Relaxed structures: Fm-3m SrF2(111) on P-3m1 HfS2(0001)

3 cells of SrF2(111) on 4 of HfS2(0001), with [11-2] along [11-20]; the film is strained by +2.7% and +2.7% in the plane and −2.2% along its normal. The learned potential PET-MAD placed the film on the substrate, for up to three pairs of terminations. DFT then relaxed up to 6 Å on each side of the interface, with the rest of the substrate held and the rest of the film rigid, and the same atoms of each slab alone.

The interface (36 F, 16 Hf, 32 S and 18 Sr atoms), relaxed in r2SCAN+rVV10:
102
Lattice="7.2596 0 0 -3.6298 6.287 0 0 0 56" pbc="T T F"
S 1.813 1.04 7.522
S 5.443 1.04 7.522
S -0.002 4.183 7.522
S 3.628 4.183 7.522
Hf 1.81 3.13 8.958
Hf 5.439 3.13 8.958
Hf -0.005 6.273 8.958
Hf 3.624 6.273 8.958
S -0.003 2.088 10.393
S 3.626 2.088 10.393
S -1.818 5.232 10.393
S 1.812 5.232 10.393
S 1.815 1.048 13.404
S 5.445 1.048 13.404
S 0 4.191 13.404
S 3.63 4.191 13.404
Hf 0 0 14.84
Hf 3.63 0 14.84
Hf -1.815 3.143 14.84
Hf 1.815 3.143 14.84
S 0 2.096 16.276
S 3.63 2.096 16.276
S -1.815 5.239 16.276
S 1.815 5.239 16.276
S 1.815 1.048 19.289
S 5.445 1.048 19.289
S 0 4.191 19.289
S 3.63 4.191 19.289
Hf 0 0 20.725
Hf 3.63 0 20.725
Hf -1.815 3.143 20.725
Hf 1.815 3.143 20.725
S 0 2.096 22.161
S 3.63 2.096 22.161
S -1.815 5.239 22.161
S 1.815 5.239 22.161
S 5.45 1.065 25.149
S 1.829 1.067 25.151
S 0.01 4.201 25.157
S 3.637 4.196 25.153
Hf 0.009 0.013 26.578
Hf 3.641 0.01 26.588
Hf -1.804 3.159 26.593
Hf 1.821 3.155 26.597
S 0 2.102 28.03
S 3.642 2.106 28.041
S 1.83 5.248 28.023
S -1.806 5.264 28.017
F 5.074 0.123 30.774
F 1.464 2.198 30.756
F -2.188 4.269 30.788
Sr 0.239 0.105 31.473
Sr 3.866 2.195 31.475
Sr 0.242 4.29 31.474
F 2.653 0.092 32.259
F -0.956 2.196 32.264
F 2.652 4.301 32.261
F 0.239 0.1 33.917
F 3.868 2.196 33.922
F 0.239 4.293 33.917
Sr 2.659 0.1 34.704
Sr -0.971 2.197 34.705
Sr 2.659 4.293 34.704
F 5.079 0.101 35.49
F 1.449 2.196 35.49
F -2.181 4.292 35.49
F 2.66 0.103 37.18
F -0.97 2.199 37.18
F 2.66 4.294 37.18
Sr 5.08 0.103 37.965
Sr 1.45 2.198 37.965
Sr -2.18 4.294 37.965
F 0.239 0.101 38.75
F 3.868 2.196 38.75
F 0.239 4.292 38.75
F 5.08 0.103 40.44
F 1.45 2.199 40.44
F -2.18 4.294 40.44
Sr 0.24 0.103 41.225
Sr 3.87 2.198 41.225
Sr 0.24 4.294 41.225
F 2.659 0.101 42.01
F -0.971 2.196 42.01
F 2.659 4.292 42.01
F 0.24 0.103 43.7
F 3.87 2.199 43.7
F 0.24 4.294 43.7
Sr 2.655 0.102 44.486
Sr -0.975 2.198 44.486
Sr 2.655 4.294 44.486
F 5.078 0.101 45.279
F 1.448 2.197 45.279
F -2.182 4.293 45.279
F 2.66 0.1 46.939
F -0.969 2.196 46.939
F 2.66 4.292 46.939
Sr 5.078 0.098 47.727
Sr 1.448 2.194 47.727
Sr -2.182 4.289 47.727
F 0.24 0.099 48.483
F 3.869 2.195 48.483
F 0.24 4.29 48.483

The strained slab of Fm-3m SrF2(111) alone (36 F and 18 Sr atoms), relaxed in r2SCAN+rVV10:
54
Lattice="7.2596 0 0 -3.6298 6.287 0 0 0 32" pbc="T T F"
F 5.08 0.105 7.111
F 1.45 2.2 7.111
F -2.18 4.296 7.111
Sr 0.238 0.103 7.866
Sr 3.868 2.199 7.866
Sr 0.238 4.295 7.866
F 2.657 0.102 8.657
F -0.973 2.198 8.657
F 2.657 4.293 8.657
F 0.238 0.102 10.314
F 3.868 2.198 10.314
F 0.238 4.294 10.314
Sr 2.657 0.102 11.11
Sr -0.973 2.198 11.11
Sr 2.657 4.293 11.11
F 5.076 0.101 11.896
F 1.446 2.197 11.896
F -2.184 4.293 11.896
F 2.657 0.103 13.585
F -0.973 2.199 13.585
F 2.657 4.295 13.585
Sr 5.077 0.103 14.37
Sr 1.447 2.199 14.37
Sr -2.182 4.295 14.37
F 0.236 0.101 15.156
F 3.866 2.197 15.156
F 0.236 4.293 15.156
F 5.077 0.103 16.846
F 1.447 2.199 16.846
F -2.183 4.295 16.846
Sr 0.238 0.103 17.63
Sr 3.867 2.199 17.63
Sr 0.238 4.295 17.63
F 2.656 0.101 18.416
F -0.974 2.197 18.416
F 2.656 4.293 18.416
F 0.237 0.103 20.106
F 3.867 2.199 20.106
F 0.237 4.295 20.106
Sr 2.652 0.103 20.892
Sr -0.978 2.199 20.892
Sr 2.652 4.294 20.892
F 5.076 0.102 21.684
F 1.446 2.197 21.684
F -2.184 4.293 21.684
F 2.658 0.101 23.345
F -0.972 2.197 23.345
F 2.658 4.292 23.345
Sr 5.075 0.098 24.132
Sr 1.446 2.194 24.132
Sr -2.184 4.29 24.132
F 0.237 0.099 24.889
F 3.867 2.195 24.889
F 0.237 4.291 24.889
